Relaxed structures: MgS0.4375Se0.5625/MgS0.5Se0.375Te0.125 on MgS(001)

Each layer is strained to the substrate's lattice, and an alloy is one quasirandom cell.

Bulk MgS0.4375Se0.5625, strained in its (001) plane (16 Mg, 7 S and 9 Se atoms), relaxed in r2SCAN+rVV10:
32
Lattice="7.9861 0 0 0 7.9861 0 0 0 12.0466" pbc="T T T"
Mg 0.007 3.994 0.627
Mg 0.062 0 0.684
Mg 3.991 3.933 0.691
Mg 3.934 0.062 0.751
S 1.977 0.022 2.214
Se 6.013 0.021 2.224
Se 1.979 3.972 2.22
Se 6.013 3.974 2.225
Mg 1.937 1.937 3.739
Mg 1.998 6.049 3.673
Mg 6.05 1.997 3.835
Mg 5.99 5.991 3.772
S 0.035 1.99 5.283
Se 3.961 1.985 5.289
Se 0.036 5.994 5.288
Se 3.96 6.001 5.293
Mg 0.06 0.062 6.782
Mg 0.06 3.929 6.779
Mg 3.913 3.992 6.847
Mg 3.936 0.001 6.877
S 1.971 0.026 8.32
Se 6.02 0.02 8.322
S 1.966 3.965 8.321
Se 6.003 3.972 8.315
Mg 1.933 5.99 9.703
Mg 1.995 1.995 9.796
Mg 5.991 1.994 9.916
Mg 6.052 5.991 9.855
S 0.035 1.983 11.279
S 3.96 1.981 11.277
S 0.043 6.002 11.274
Se 3.95 6.006 11.272

Bulk MgS0.5Se0.375Te0.125, strained in its (001) plane (16 Mg, 8 S, 6 Se and 2 Te atoms), relaxed in r2SCAN+rVV10:
32
Lattice="7.9861 0 0 0 7.9861 0 0 0 12.2087" pbc="T T T"
Mg 0.061 3.997 0.644
Mg 0.001 7.983 0.707
Mg 3.934 4.053 0.759
Mg 3.992 7.927 0.818
S 1.948 4.019 2.184
Se 6.04 4.015 2.188
S 1.948 7.963 2.183
S 6.04 7.965 2.182
Mg 6.103 1.934 3.644
Mg 1.895 1.998 3.566
Mg 1.83 5.991 3.646
Mg 6.16 6.053 3.709
Se 0.032 1.966 5.297
Te 3.976 1.98 5.304
S 0.023 6.017 5.293
Te 3.976 6.009 5.304
Mg 0.002 4.054 6.759
Mg 0.068 7.919 6.86
Mg 3.996 3.993 7.095
Mg 3.934 0.001 7.151
Se 1.906 4.017 8.493
Se 6.084 4.013 8.497
S 1.922 7.96 8.501
Se 6.071 7.966 8.498
Mg 1.893 1.934 9.953
Mg 6.049 1.995 10.033
Mg 1.993 6.048 10.032
Mg 5.994 5.989 10.093
S 0.01 1.977 11.491
Se 3.952 1.978 11.481
S 0.023 6.011 11.48
S 3.976 6.009 11.492

A superlattice of the two layers (48 Mg, 21 S, 23 Se and 4 Te atoms), relaxed in r2SCAN:
96
Lattice="7.9861 0 0 0 7.9861 0 0 0 36.3829" pbc="T T T"
Mg 7.979 4.047 0.579
Mg 0.07 7.932 0.66
Mg 4.005 3.977 0.904
Mg 3.93 0.02 0.973
S 1.91 0.006 2.305
Se 6.079 0.009 2.306
Se 1.904 3.985 2.283
Se 6.085 3.984 2.311
Mg 1.899 1.941 3.798
Mg 1.964 6.043 3.76
Mg 6.08 1.994 3.894
Mg 6.017 5.991 3.853
Se 3.957 1.99 5.306
Se 3.959 5.995 5.332
S 0.033 1.989 5.363
Se 0.033 5.994 5.392
Mg 0.066 3.918 6.849
Mg 3.929 0.008 6.892
Mg 0.064 0.072 6.856
Mg 3.922 3.984 6.883
Se 6.004 0.024 8.349
S 1.983 0.025 8.357
S 1.981 3.968 8.357
Se 6.001 3.968 8.353
Mg 1.929 5.99 9.733
Mg 1.996 1.996 9.809
Mg 5.989 1.989 9.938
Mg 6.052 5.995 9.868
S 0.039 1.985 11.283
S 3.954 1.984 11.279
S 0.039 6.002 11.285
Se 3.95 6.004 11.283
Mg 0.069 0.003 12.723
Mg 3.979 3.926 12.735
Mg 0.021 3.991 12.674
Mg 3.925 0.071 12.786
S 1.979 0.029 14.246
Se 6.007 0.03 14.238
Se 6.009 3.963 14.244
Se 1.981 3.963 14.277
Mg 2.013 6.063 15.694
Mg 1.943 1.92 15.79
Mg 5.975 5.992 15.756
Mg 6.042 1.993 15.851
S 0.02 1.971 17.287
Se 3.973 1.97 17.336
Se 0.021 6.014 17.255
Se 3.973 6.015 17.31
Mg 0.068 3.942 18.709
Mg 0.002 0.05 18.783
Mg 3.93 4.003 18.854
Mg 3.993 7.974 18.93
S 1.94 3.999 20.265
Se 6.05 4.003 20.267
S 1.938 7.98 20.27
S 6.05 7.979 20.266
Mg 6.101 1.931 21.733
Mg 1.893 1.999 21.664
Mg 1.832 5.987 21.703
Mg 6.159 6.059 21.774
S 0.026 6.012 23.35
Se 0.026 1.972 23.382
Te 3.976 1.98 23.383
Te 3.974 6.007 23.359
Mg 0.001 4.065 24.833
Mg 0.076 7.91 24.909
Mg 4 4.001 25.154
Mg 3.931 7.98 25.208
Se 1.911 4.018 26.548
S 1.921 7.961 26.547
Se 6.074 7.962 26.541
Se 6.082 4.018 26.555
Mg 1.91 1.931 27.994
Mg 6.063 1.992 28.071
Mg 6.001 5.996 28.14
Mg 1.984 6.056 28.067
S 0.021 1.974 29.523
Se 3.964 1.973 29.513
S 0.025 6.013 29.511
S 3.97 6.014 29.513
Mg 0.067 4 30.868
Mg 0.005 7.979 30.939
Mg 3.927 4.06 30.974
Mg 3.987 7.918 31.048
S 1.949 4.024 32.403
Se 6.035 4.026 32.402
S 1.947 7.956 32.409
S 6.038 7.956 32.395
Mg 6.096 1.929 33.833
Mg 1.897 2 33.769
Mg 1.834 5.988 33.869
Mg 6.153 6.062 33.934
Se 0.024 1.972 35.481
Te 3.977 1.976 35.491
S 0.021 6.014 35.503
Te 3.974 6.013 35.527
